Relaxed structures from a DFT study of interstitial N at the Σ3 (111)[1-10] symmetric tilt grain boundary in fluorite NiSi2

They can include metastable forms and reference structures, such as a clean host or a free molecule. Learned potentials proposed many of the starting structures, and made any amorphous part.

A periodic cell (1 N, 70 Ni and 140 Si atoms), relaxed in r2SCAN with the first 14 atoms held:
211
Lattice="9.5214 -3.2983 0 7.6171 6.5966 0 0 0 32.7343" pbc="T T T"
Si 1.904 0 1.201
Si 5.713 0 1.201
Si 9.521 0 1.201
Si 3.809 3.298 1.201
Si 7.617 3.298 1.201
Si 11.426 3.298 1.201
Si 15.234 3.298 1.201
Si 1.904 0 31.534
Si 5.713 0 31.534
Si 9.521 0 31.534
Si 3.809 3.298 31.534
Si 7.617 3.298 31.534
Si 11.426 3.298 31.534
Si 15.234 3.298 31.534
Ni 3.81 -1.096 2.066
Ni 7.616 -1.096 2.069
Ni 11.422 -1.101 2.068
Ni 5.711 2.201 2.078
Ni 9.521 2.204 2.061
Ni 13.329 2.198 2.066
Ni 7.614 5.5 2.076
Si 3.805 1.102 2.646
Si 7.619 1.103 2.643
Si 11.422 1.099 2.635
Si 9.521 4.403 2.639
Si 13.329 4.398 2.638
Si 9.518 -2.196 2.651
Si 5.711 4.401 2.651
Si 3.81 -1.096 4.292
Si 7.61 -1.102 4.295
Si 11.415 -1.11 4.295
Si 5.711 2.195 4.304
Si 9.518 2.205 4.287
Si 13.325 2.185 4.293
Si 7.607 5.499 4.302
Ni 9.505 -2.197 5.106
Ni 3.802 1.1 5.099
Ni 7.628 1.1 5.089
Ni 11.411 1.088 5.072
Ni 5.706 4.392 5.105
Ni 9.525 4.409 5.08
Ni 13.325 4.383 5.079
Si 1.892 0.006 5.815
Si 5.716 -0.008 5.778
Si 9.52 -0.003 5.831
Si 13.313 0.002 5.812
Si 7.624 3.302 5.8
Si 11.417 3.284 5.791
Si 15.225 3.293 5.824
Si 9.496 -2.2 7.411
Si 3.793 1.098 7.399
Si 7.629 1.1 7.389
Si 11.405 1.079 7.382
Si 5.702 4.39 7.404
Si 9.523 4.408 7.382
Si 13.321 4.373 7.38
Ni 5.722 -0.017 8.095
Ni 7.641 3.312 8.133
Ni 11.41 3.261 8.124
Ni 1.876 0.014 8.165
Ni 9.518 -0.006 8.2
Ni 13.3 0.002 8.16
Ni 15.213 3.284 8.177
Si 3.805 -1.121 8.816
Si 5.723 2.196 8.814
Si 7.607 -1.113 8.93
Si 13.31 2.195 8.947
Si 7.599 5.495 8.944
Si 11.415 -1.099 8.983
Si 9.514 2.196 8.956
Si 5.726 -0.019 10.45
Si 1.863 -0.008 10.525
Si 13.314 0.023 10.522
Si 7.64 3.319 10.504
Si 11.403 3.266 10.494
Si 15.195 3.288 10.541
Si 9.499 0.006 10.562
Ni 3.779 -1.142 11.028
Ni 5.731 2.226 11.024
Ni 7.602 -1.11 11.224
Ni 11.422 -1.1 11.323
Ni 9.499 2.201 11.281
Ni 13.305 2.208 11.263
Ni 7.581 5.499 11.255
Si 3.866 1.056 11.738
Si 9.483 -2.206 12.042
Si 5.684 4.328 12.023
Si 9.551 4.446 12.037
Si 7.53 1.129 12.056
Si 11.402 1.12 12.07
Si 13.253 4.442 12.062
N 4.374 0.756 13.319
Si 7.579 -1.068 13.624
Si 13.28 2.234 13.694
Si 9.475 2.303 13.723
Si 7.525 5.436 13.687
Si 11.286 -1.051 13.762
Ni 9.428 -2.236 14.292
Si 3.922 -0.646 14.331
Ni 7.562 1.141 14.317
Ni 11.357 1.132 14.32
Si 5.362 1.858 14.32
Ni 5.595 4.238 14.264
Ni 13.304 4.45 14.328
Ni 9.588 4.576 14.281
Si 9.435 0.015 15.167
Si 15.169 3.234 15.16
Si 11.406 3.328 15.176
Si 7.628 3.354 15.161
Si 13.179 0.036 15.269
Si 1.792 0.108 15.271
Si 6.029 -0.17 15.53
Ni 3.936 1.017 16.123
Si 1.942 0.006 17.629
Si 9.517 -0.022 17.588
Si 3.805 3.232 17.63
Si 7.633 3.292 17.579
Si 11.436 3.27 17.592
Si 15.229 3.261 17.582
Si 5.709 -0.013 17.783
Ni 9.53 -2.228 18.467
Ni 7.63 1.099 18.505
Ni 11.428 1.06 18.476
Ni 5.704 4.352 18.463
Ni 9.537 4.396 18.464
Ni 13.333 4.365 18.509
Ni 3.813 1.074 18.553
Si 9.538 2.19 19.049
Si 3.81 -1.154 19.131
Si 7.64 -1.127 19.083
Si 11.405 -1.118 19.112
Si 5.739 2.193 19.134
Si 13.331 2.167 19.07
Si 7.607 5.464 19.05
Si 9.525 -2.22 20.706
Si 7.629 1.088 20.733
Si 11.431 1.081 20.711
Si 5.713 4.376 20.705
Si 9.523 4.384 20.705
Si 13.335 4.372 20.736
Si 3.811 1.082 20.766
Ni 3.812 -1.123 21.532
Ni 7.625 -1.118 21.512
Ni 11.421 -1.117 21.524
Ni 5.72 2.183 21.535
Ni 9.533 2.189 21.506
Ni 13.336 2.176 21.516
Ni 7.614 5.477 21.498
Si 1.899 -0.023 22.24
Si 5.722 -0.021 22.248
Si 9.524 -0.011 22.241
Si 3.81 3.283 22.247
Si 7.626 3.284 22.241
Si 11.433 3.276 22.247
Si 15.24 3.279 22.24
Si 3.811 -1.116 23.829
Si 7.622 -1.115 23.819
Si 11.424 -1.114 23.825
Si 5.717 2.186 23.831
Si 9.527 2.188 23.816
Si 13.333 2.182 23.82
Si 7.616 5.481 23.81
Ni 1.9 -0.017 24.581
Ni 5.717 -0.016 24.587
Ni 9.52 -0.009 24.582
Ni 3.807 3.284 24.587
Ni 7.622 3.286 24.582
Ni 11.429 3.281 24.588
Ni 15.236 3.283 24.581
Si 9.52 -2.211 25.345
Si 3.806 1.083 25.344
Si 7.617 1.088 25.347
Si 5.713 4.383 25.345
Si 9.523 4.383 25.348
Si 13.332 4.382 25.347
Si 11.424 1.085 25.35
Si 1.9 -0.011 26.927
Si 5.712 -0.011 26.929
Si 9.518 -0.008 26.928
Si 3.805 3.289 26.93
Si 7.617 3.289 26.927
Si 11.424 3.287 26.93
Si 15.232 3.288 26.927
Ni 9.519 -2.207 27.646
Ni 3.805 1.089 27.644
Ni 7.615 1.092 27.648
Ni 5.712 4.388 27.645
Ni 9.52 4.389 27.648
Ni 13.328 4.388 27.648
Ni 11.422 1.09 27.651
Si 3.807 -1.109 28.441
Si 7.615 -1.108 28.44
Si 11.423 -1.109 28.441
Si 5.709 2.189 28.44
Si 9.518 2.19 28.442
Si 13.328 2.189 28.44
Si 7.615 5.489 28.44
Si 9.522 -2.198 30.092
Si 3.808 1.101 30.092
Si 7.617 1.101 30.093
Si 11.425 1.101 30.095
Si 5.713 4.399 30.092
Si 9.521 4.399 30.094
Si 13.33 4.399 30.093
Ni 3.809 -1.098 30.666
Ni 7.617 -1.098 30.665
Ni 11.425 -1.098 30.666
Ni 5.712 2.2 30.665
Ni 9.521 2.2 30.667
Ni 13.33 2.2 30.665
Ni 7.616 5.498 30.665

A periodic cell (1 N, 70 Ni and 140 Si atoms), relaxed in r2SCAN with the first 14 atoms held:
211
Lattice="9.5214 -3.2983 0 7.6171 6.5966 0 0 0 32.7343" pbc="T T T"
Si 1.904 0 1.201
Si 5.713 0 1.201
Si 9.521 0 1.201
Si 3.809 3.298 1.201
Si 7.617 3.298 1.201
Si 11.426 3.298 1.201
Si 15.234 3.298 1.201
Si 1.904 0 31.534
Si 5.713 0 31.534
Si 9.521 0 31.534
Si 3.809 3.298 31.534
Si 7.617 3.298 31.534
Si 11.426 3.298 31.534
Si 15.234 3.298 31.534
Ni 3.809 -1.097 2.082
Ni 7.617 -1.097 2.082
Ni 11.426 -1.097 2.078
Ni 5.714 2.201 2.081
Ni 9.521 2.201 2.081
Ni 13.33 2.2 2.083
Ni 7.616 5.499 2.08
Si 9.522 -2.196 2.656
Si 3.809 1.103 2.656
Si 7.617 1.103 2.659
Si 11.425 1.102 2.657
Si 5.712 4.4 2.659
Si 9.521 4.401 2.656
Si 13.331 4.4 2.656
Si 3.811 -1.103 4.312
Si 7.619 -1.1 4.312
Si 11.427 -1.1 4.309
Si 5.713 2.197 4.311
Si 9.521 2.198 4.31
Si 13.329 2.197 4.312
Si 7.614 5.495 4.31
Ni 9.525 -2.199 5.109
Ni 3.809 1.098 5.11
Ni 7.618 1.1 5.114
Ni 11.424 1.098 5.112
Ni 5.711 4.395 5.115
Ni 9.52 4.399 5.108
Ni 13.335 4.395 5.115
Si 1.906 -0.001 5.835
Si 5.713 0 5.833
Si 9.521 -0.002 5.836
Si 3.806 3.295 5.835
Si 7.617 3.298 5.835
Si 11.425 3.298 5.825
Si 15.24 3.296 5.833
Si 9.53 -2.201 7.414
Si 3.81 1.094 7.415
Si 7.618 1.097 7.419
Si 11.423 1.095 7.416
Si 5.711 4.393 7.419
Si 9.519 4.397 7.412
Si 13.337 4.392 7.418
Ni 1.91 -0.004 8.186
Ni 5.715 -0.005 8.182
Ni 9.521 -0.005 8.188
Ni 3.803 3.289 8.188
Ni 7.617 3.298 8.186
Ni 11.424 3.298 8.166
Ni 15.253 3.294 8.183
Si 5.714 2.193 8.949
Si 9.525 2.198 8.945
Si 13.334 2.202 8.924
Si 3.811 -1.105 8.954
Si 7.619 -1.104 8.955
Si 11.421 -1.108 8.964
Si 7.63 5.493 8.967
Si 1.908 -0.006 10.538
Si 5.714 0 10.529
Si 9.516 -0.009 10.535
Si 3.797 3.288 10.531
Si 7.622 3.294 10.535
Si 11.419 3.3 10.514
Si 15.259 3.294 10.53
Ni 9.525 2.196 11.248
Ni 13.334 2.21 11.206
Ni 3.814 -1.104 11.261
Ni 7.61 -1.104 11.263
Ni 11.406 -1.113 11.282
Ni 5.709 2.193 11.258
Ni 7.642 5.486 11.286
Si 7.625 1.103 12.048
Si 11.428 1.097 12.043
Si 5.718 4.398 12.042
Si 9.498 -2.212 12.103
Si 3.803 1.099 12.058
Si 9.546 4.384 12.103
Si 13.329 4.406 12.069
Si 13.331 2.18 13.543
Si 3.796 -1.07 13.694
Si 7.634 -1.069 13.697
Si 11.39 -1.097 13.741
Si 5.696 2.221 13.7
Si 9.533 2.205 13.702
Si 7.643 5.483 13.748
Ni 9.471 -2.208 14.347
Ni 3.779 1.125 14.285
Ni 7.616 1.134 14.271
Ni 11.455 1.115 14.283
Ni 5.691 4.417 14.285
Ni 9.591 4.383 14.347
Ni 13.332 4.472 14.313
Si 5.708 0.092 15.123
Si 1.89 0.005 15.191
Si 9.526 0.031 15.175
Si 13.329 0.013 15.171
Si 7.626 3.316 15.176
Si 11.664 3.146 15.363
Si 14.984 3.14 15.369
N 13.324 3.565 16.09
Si 5.713 0.028 17.531
Si 1.889 -0.031 17.59
Si 9.532 -0.028 17.581
Si 3.811 3.261 17.581
Si 7.617 3.27 17.572
Si 11.251 3.218 17.675
Si 15.412 3.222 17.674
Ni 13.332 4.3 18.117
Ni 9.556 -2.215 18.506
Ni 3.818 1.064 18.451
Ni 7.603 1.06 18.452
Ni 11.417 1.066 18.476
Ni 5.721 4.366 18.479
Ni 9.489 4.368 18.508
Si 3.828 -1.145 18.973
Si 7.597 -1.143 18.975
Si 5.713 2.169 19.043
Si 13.328 2.156 19.039
Si 11.45 -1.129 19.059
Si 9.476 2.143 19.093
Si 7.636 5.462 19.123
Si 13.331 4.358 20.499
Si 9.533 -2.224 20.724
Si 3.815 1.079 20.683
Si 7.605 1.073 20.688
Si 11.423 1.069 20.706
Si 5.719 4.374 20.709
Si 9.516 4.364 20.728
Ni 3.849 -1.148 21.412
Ni 7.575 -1.148 21.414
Ni 13.331 2.207 21.444
Ni 11.438 -1.123 21.501
Ni 5.711 2.179 21.491
Ni 9.515 2.16 21.504
Ni 7.617 5.474 21.526
Si 1.935 -0.034 22.197
Si 5.711 -0.025 22.203
Si 9.501 -0.047 22.194
Si 3.811 3.293 22.204
Si 7.615 3.269 22.231
Si 11.427 3.271 22.209
Si 15.23 3.278 22.219
Si 3.828 -1.132 23.752
Si 7.597 -1.13 23.754
Si 11.431 -1.121 23.799
Si 5.712 2.177 23.797
Si 9.52 2.174 23.803
Si 13.332 2.196 23.77
Si 7.615 5.477 23.816
Ni 1.926 -0.032 24.537
Ni 9.502 -0.037 24.534
Ni 3.81 3.296 24.545
Ni 5.71 -0.022 24.553
Ni 7.614 3.274 24.571
Ni 11.424 3.277 24.555
Ni 15.231 3.284 24.565
Si 9.53 -2.228 25.314
Si 3.811 1.089 25.316
Si 7.612 1.074 25.325
Si 11.412 1.075 25.31
Si 5.711 4.383 25.328
Si 9.523 4.375 25.325
Si 13.325 4.38 25.328
Si 1.908 -0.017 26.896
Si 5.71 -0.016 26.904
Si 9.513 -0.019 26.894
Si 3.806 3.289 26.899
Si 7.613 3.283 26.914
Si 11.423 3.286 26.903
Si 15.229 3.286 26.909
Ni 9.526 -2.216 27.617
Ni 3.807 1.091 27.62
Ni 7.614 1.083 27.63
Ni 11.416 1.084 27.613
Ni 5.709 4.386 27.632
Ni 9.519 4.385 27.629
Ni 13.325 4.385 27.634
Si 3.804 -1.108 28.426
Si 7.618 -1.116 28.424
Si 11.423 -1.112 28.424
Si 5.71 2.186 28.427
Si 9.518 2.185 28.425
Si 13.321 2.184 28.424
Si 7.615 5.485 28.427
Si 9.523 -2.199 30.076
Si 3.808 1.102 30.077
Si 7.616 1.099 30.08
Si 11.424 1.099 30.074
Si 5.712 4.398 30.082
Si 9.521 4.399 30.08
Si 13.329 4.398 30.085
Ni 3.808 -1.096 30.655
Ni 7.618 -1.101 30.653
Ni 11.425 -1.098 30.653
Ni 5.713 2.199 30.656
Ni 9.521 2.199 30.655
Ni 13.327 2.198 30.653
Ni 7.617 5.498 30.657

A slab (1 N, 70 Ni and 140 Si atoms), relaxed in r2SCAN with the first 14 atoms held:
211
Lattice="9.5214 -3.2983 0 7.6171 6.5966 0 0 0 43.03" pbc="T T F"
Si 1.901 0.006 20.323
Si 5.709 0.006 20.323
Si 9.518 0.006 20.323
Si 13.326 0.006 20.323
Si 7.613 3.304 20.323
Si 11.422 3.304 20.323
Si 15.231 3.304 20.323
Si 1.901 0.006 22.709
Si 5.709 0.006 22.709
Si 9.518 0.006 22.709
Si 13.326 0.006 22.709
Si 7.613 3.304 22.709
Si 11.422 3.304 22.709
Si 15.231 3.304 22.709
Si 11.59 0.464 4.757
N 11.396 2.011 5.32
Si 3.863 3.236 6.441
Si 11.406 3.327 6.379
Si 15.25 3.325 6.449
Si 1.937 0.015 6.461
Si 5.753 -0.027 6.468
Si 7.651 3.262 6.469
Ni 9.546 -2.243 7.22
Ni 3.864 1.094 7.223
Ni 11.41 1.076 7.191
Ni 5.729 4.404 7.171
Ni 9.559 4.405 7.177
Ni 13.289 4.362 7.175
Ni 7.6 1.114 7.253
Si 7.642 -1.105 7.831
Si 3.825 -1.064 7.913
Si 11.431 -1.107 7.853
Si 5.741 2.208 7.904
Si 9.518 2.194 7.907
Si 13.338 2.178 7.88
Si 7.643 5.484 7.861
Si 11.409 1.095 9.433
Si 5.717 4.394 9.449
Si 9.533 4.38 9.448
Si 13.334 4.4 9.438
Si 9.532 -2.183 9.453
Si 3.808 1.109 9.476
Si 7.641 1.082 9.483
Ni 13.333 2.193 10.242
Ni 7.628 5.489 10.242
Ni 3.812 -1.094 10.275
Ni 7.614 -1.116 10.266
Ni 11.438 -1.088 10.266
Ni 5.72 2.205 10.272
Ni 9.53 2.209 10.295
Si 1.905 0.007 11.011
Si 5.721 0 11.018
Si 9.523 -0.002 11.014
Si 3.813 3.302 11.026
Si 7.625 3.3 11.032
Si 11.438 3.302 11.02
Si 15.244 3.292 11.009
Si 3.814 -1.089 12.582
Si 7.619 -1.1 12.575
Si 11.431 -1.087 12.576
Si 5.717 2.212 12.584
Si 9.527 2.211 12.591
Si 13.333 2.204 12.566
Si 7.623 5.499 12.566
Ni 1.903 0.012 13.35
Ni 15.239 3.297 13.35
Ni 5.721 0.012 13.357
Ni 9.52 0.007 13.354
Ni 13.334 0.014 13.365
Ni 7.621 3.31 13.37
Ni 11.437 3.308 13.36
Si 9.521 -2.191 14.12
Si 3.809 1.109 14.118
Si 7.621 1.11 14.126
Si 11.426 1.108 14.125
Si 5.716 4.405 14.131
Si 9.527 4.409 14.12
Si 13.34 4.408 14.121
Si 1.902 0.009 15.698
Si 5.715 0.008 15.702
Si 9.52 0.008 15.701
Si 13.33 0.011 15.706
Si 7.617 3.308 15.709
Si 11.428 3.305 15.704
Si 15.235 3.303 15.698
Ni 9.518 -2.191 16.424
Ni 3.807 1.107 16.422
Ni 7.617 1.108 16.43
Ni 11.423 1.106 16.428
Ni 5.712 4.406 16.436
Ni 9.524 4.408 16.424
Ni 13.332 4.405 16.425
Si 3.81 -1.09 17.216
Si 7.617 -1.09 17.219
Si 11.424 -1.092 17.217
Si 5.711 2.206 17.219
Si 9.521 2.21 17.219
Si 13.327 2.208 17.22
Si 7.619 5.507 17.218
Si 9.519 -2.196 18.878
Si 3.806 1.102 18.878
Si 7.615 1.103 18.882
Si 11.423 1.104 18.881
Si 5.711 4.401 18.884
Si 9.52 4.402 18.879
Si 13.328 4.401 18.88
Ni 3.807 -1.095 19.442
Ni 7.615 -1.096 19.446
Ni 11.423 -1.096 19.444
Ni 5.709 2.202 19.445
Ni 9.519 2.204 19.445
Ni 13.327 2.203 19.447
Ni 7.616 5.501 19.445
Ni 3.805 -1.096 23.582
Ni 7.614 -1.096 23.582
Ni 11.423 -1.095 23.582
Ni 5.709 2.202 23.583
Ni 9.518 2.203 23.582
Ni 13.327 2.203 23.583
Ni 7.614 5.501 23.582
Si 9.518 -2.196 24.148
Si 3.805 1.103 24.148
Si 7.614 1.103 24.148
Si 11.422 1.103 24.148
Si 5.709 4.401 24.148
Si 9.518 4.401 24.148
Si 13.327 4.401 24.148
Si 3.805 -1.091 25.808
Si 7.613 -1.091 25.808
Si 11.422 -1.091 25.808
Si 5.709 2.208 25.808
Si 9.518 2.207 25.808
Si 13.326 2.208 25.808
Si 7.614 5.506 25.808
Ni 9.517 -2.191 26.598
Ni 3.804 1.107 26.598
Ni 7.613 1.107 26.598
Ni 11.421 1.107 26.598
Ni 5.709 4.406 26.598
Ni 9.517 4.406 26.598
Ni 13.326 4.406 26.598
Si 1.901 0.008 27.326
Si 5.709 0.008 27.326
Si 9.518 0.008 27.326
Si 13.326 0.008 27.326
Si 7.614 3.306 27.326
Si 11.422 3.306 27.326
Si 15.231 3.306 27.326
Si 9.523 -2.188 28.901
Si 3.81 1.111 28.901
Si 7.619 1.111 28.901
Si 11.427 1.111 28.901
Si 5.714 4.409 28.901
Si 9.523 4.409 28.901
Si 13.331 4.409 28.901
Ni 1.906 0.011 29.671
Ni 5.715 0.011 29.671
Ni 9.524 0.011 29.671
Ni 13.332 0.011 29.671
Ni 7.619 3.309 29.671
Ni 11.428 3.31 29.671
Ni 15.236 3.31 29.671
Si 3.811 -1.089 30.45
Si 7.619 -1.089 30.45
Si 11.428 -1.089 30.45
Si 5.715 2.209 30.45
Si 9.523 2.209 30.45
Si 13.332 2.209 30.45
Si 7.619 5.507 30.45
Si 1.911 0.013 32.002
Si 5.72 0.013 32.002
Si 9.528 0.013 32.002
Si 13.337 0.013 32.002
Si 7.624 3.311 32.002
Si 11.433 3.311 32.002
Si 15.241 3.311 32.002
Ni 3.817 -1.086 32.773
Ni 7.625 -1.086 32.773
Ni 11.434 -1.086 32.773
Ni 5.721 2.212 32.773
Ni 9.529 2.212 32.773
Ni 13.338 2.212 32.773
Ni 7.625 5.51 32.773
Si 9.53 -2.186 33.554
Si 3.817 1.113 33.554
Si 7.625 1.113 33.554
Si 11.434 1.113 33.555
Si 5.721 4.411 33.555
Si 9.53 4.411 33.555
Si 13.338 4.411 33.554
Si 3.819 -1.082 35.144
Si 7.628 -1.082 35.144
Si 11.436 -1.082 35.144
Si 5.723 2.217 35.144
Si 9.532 2.217 35.144
Si 13.34 2.217 35.144
Si 7.628 5.515 35.144
Ni 9.532 -2.182 35.835
Ni 3.819 1.117 35.835
Ni 7.627 1.117 35.835
Ni 11.436 1.117 35.835
Ni 5.723 4.415 35.835
Ni 9.531 4.415 35.835
Ni 13.34 4.415 35.835
Si 1.916 0.016 36.542
Si 5.724 0.016 36.542
Si 9.533 0.016 36.542
Si 13.341 0.016 36.542
Si 7.629 3.314 36.542
Si 11.437 3.314 36.542
Si 15.246 3.314 36.542

A slab (70 Ni and 140 Si atoms), relaxed in r2SCAN with the first 14 atoms held:
210
Lattice="9.5214 -3.2983 0 7.6171 6.5966 0 0 0 43.03" pbc="T T F"
Si 1.901 0.006 20.323
Si 5.709 0.006 20.323
Si 9.518 0.006 20.323
Si 13.326 0.006 20.323
Si 7.613 3.304 20.323
Si 11.422 3.304 20.323
Si 15.231 3.304 20.323
Si 1.901 0.006 22.709
Si 5.709 0.006 22.709
Si 9.518 0.006 22.709
Si 13.326 0.006 22.709
Si 7.613 3.304 22.709
Si 11.422 3.304 22.709
Si 15.231 3.304 22.709
Si 11.701 1.256 4.973
Si 13.279 0.033 6.333
Si 11.416 3.237 6.337
Si 1.909 0.041 6.454
Si 5.761 -0.013 6.454
Si 7.625 3.279 6.469
Si 15.242 3.324 6.461
Ni 3.857 1.129 7.144
Ni 9.54 4.428 7.139
Ni 9.533 -2.233 7.238
Ni 7.601 1.122 7.247
Ni 5.709 4.403 7.194
Ni 13.295 4.373 7.192
Ni 11.394 1.079 7.301
Si 3.818 -1.069 7.843
Si 7.633 -1.095 7.839
Si 11.445 -1.105 7.862
Si 5.724 2.215 7.885
Si 9.528 2.222 7.865
Si 13.31 2.187 7.886
Si 7.627 5.489 7.867
Si 3.801 1.123 9.421
Si 9.529 4.39 9.417
Si 13.342 4.412 9.443
Si 9.529 -2.177 9.465
Si 7.635 1.098 9.473
Si 11.409 1.1 9.518
Si 5.714 4.401 9.459
Ni 3.807 -1.079 10.229
Ni 7.634 5.495 10.249
Ni 7.621 -1.095 10.276
Ni 11.441 -1.108 10.297
Ni 5.71 2.206 10.266
Ni 9.514 2.232 10.298
Ni 13.344 2.215 10.271
Si 1.911 0 11.018
Si 5.715 0.007 11.003
Si 9.528 0.014 11.01
Si 13.331 0.012 11.024
Si 7.612 3.307 11.026
Si 11.434 3.318 11.006
Si 15.251 3.308 11.012
Si 3.809 -1.081 12.556
Si 7.62 -1.091 12.577
Si 11.434 -1.094 12.591
Si 5.713 2.21 12.577
Si 9.519 2.223 12.591
Si 13.338 2.214 12.58
Si 7.627 5.504 12.568
Ni 5.712 0.011 13.349
Ni 9.527 0.018 13.349
Ni 11.434 3.321 13.349
Ni 1.907 0.005 13.364
Ni 13.334 0.018 13.365
Ni 7.609 3.314 13.37
Ni 15.247 3.307 13.357
Si 9.528 -2.183 14.12
Si 3.81 1.112 14.12
Si 7.617 1.112 14.117
Si 11.428 1.12 14.119
Si 5.713 4.414 14.132
Si 9.522 4.407 14.124
Si 13.339 4.411 14.117
Si 1.905 0.009 15.705
Si 5.712 0.011 15.697
Si 9.523 0.013 15.698
Si 13.331 0.014 15.706
Si 7.615 3.312 15.708
Si 11.427 3.311 15.698
Si 15.237 3.308 15.702
Ni 9.522 -2.185 16.423
Ni 3.809 1.111 16.424
Ni 7.616 1.11 16.42
Ni 11.425 1.114 16.421
Ni 5.712 4.411 16.437
Ni 9.523 4.406 16.428
Ni 13.332 4.409 16.421
Si 3.81 -1.087 17.217
Si 7.617 -1.087 17.217
Si 11.426 -1.085 17.217
Si 5.713 2.209 17.218
Si 9.52 2.208 17.219
Si 13.327 2.212 17.22
Si 7.62 5.511 17.219
Si 9.52 -2.194 18.878
Si 3.806 1.103 18.878
Si 7.615 1.104 18.877
Si 11.423 1.105 18.877
Si 5.71 4.403 18.884
Si 9.519 4.401 18.88
Si 13.328 4.403 18.878
Ni 3.807 -1.095 19.443
Ni 7.615 -1.095 19.443
Ni 11.424 -1.094 19.443
Ni 5.71 2.202 19.444
Ni 9.518 2.203 19.445
Ni 13.326 2.205 19.447
Ni 7.616 5.502 19.445
Ni 3.806 -1.096 23.583
Ni 7.614 -1.096 23.583
Ni 11.423 -1.096 23.582
Ni 5.71 2.202 23.583
Ni 9.518 2.203 23.582
Ni 13.327 2.203 23.583
Ni 7.614 5.501 23.583
Si 9.518 -2.195 24.148
Si 3.805 1.103 24.148
Si 7.614 1.103 24.148
Si 11.422 1.103 24.149
Si 5.71 4.401 24.148
Si 9.518 4.401 24.148
Si 13.327 4.401 24.148
Si 3.806 -1.09 25.808
Si 7.615 -1.09 25.808
Si 11.423 -1.09 25.808
Si 5.71 2.208 25.808
Si 9.519 2.208 25.808
Si 13.327 2.208 25.808
Si 7.615 5.506 25.808
Ni 9.519 -2.19 26.598
Ni 3.806 1.108 26.598
Ni 7.614 1.108 26.598
Ni 11.423 1.108 26.598
Ni 5.71 4.406 26.598
Ni 9.518 4.406 26.598
Ni 13.327 4.406 26.598
Si 1.902 0.008 27.327
Si 5.711 0.008 27.327
Si 9.519 0.008 27.327
Si 13.328 0.008 27.327
Si 7.615 3.307 27.327
Si 11.424 3.307 27.327
Si 15.232 3.307 27.327
Si 9.525 -2.187 28.901
Si 3.812 1.111 28.901
Si 7.62 1.111 28.901
Si 11.429 1.111 28.901
Si 5.716 4.409 28.901
Si 9.525 4.409 28.901
Si 13.333 4.409 28.901
Ni 1.908 0.012 29.672
Ni 5.717 0.012 29.672
Ni 9.525 0.012 29.672
Ni 13.334 0.012 29.672
Ni 7.621 3.31 29.672
Ni 11.43 3.31 29.672
Ni 15.238 3.31 29.672
Si 3.813 -1.089 30.451
Si 7.621 -1.089 30.451
Si 11.43 -1.089 30.451
Si 5.717 2.21 30.451
Si 9.525 2.21 30.451
Si 13.334 2.21 30.45
Si 7.621 5.508 30.451
Si 1.914 0.013 32.003
Si 5.722 0.013 32.003
Si 9.531 0.013 32.003
Si 13.339 0.013 32.003
Si 7.627 3.312 32.003
Si 11.435 3.312 32.003
Si 15.244 3.311 32.003
Ni 3.819 -1.086 32.774
Ni 7.628 -1.086 32.774
Ni 11.436 -1.086 32.774
Ni 5.723 2.212 32.774
Ni 9.532 2.212 32.774
Ni 13.34 2.212 32.774
Ni 7.628 5.511 32.774
Si 9.532 -2.185 33.556
Si 3.819 1.113 33.556
Si 7.628 1.113 33.556
Si 11.436 1.113 33.556
Si 5.724 4.411 33.556
Si 9.532 4.411 33.556
Si 13.341 4.411 33.556
Si 3.822 -1.081 35.145
Si 7.63 -1.081 35.145
Si 11.439 -1.081 35.145
Si 5.726 2.217 35.145
Si 9.535 2.217 35.145
Si 13.343 2.217 35.145
Si 7.63 5.516 35.145
Ni 9.534 -2.181 35.836
Ni 3.821 1.117 35.836
Ni 7.63 1.117 35.836
Ni 11.439 1.117 35.836
Ni 5.726 4.415 35.836
Ni 9.534 4.416 35.836
Ni 13.343 4.415 35.836
Si 1.919 0.017 36.543
Si 5.727 0.017 36.543
Si 9.536 0.017 36.543
Si 13.344 0.017 36.543
Si 7.631 3.315 36.543
Si 11.44 3.315 36.543
Si 15.248 3.315 36.543
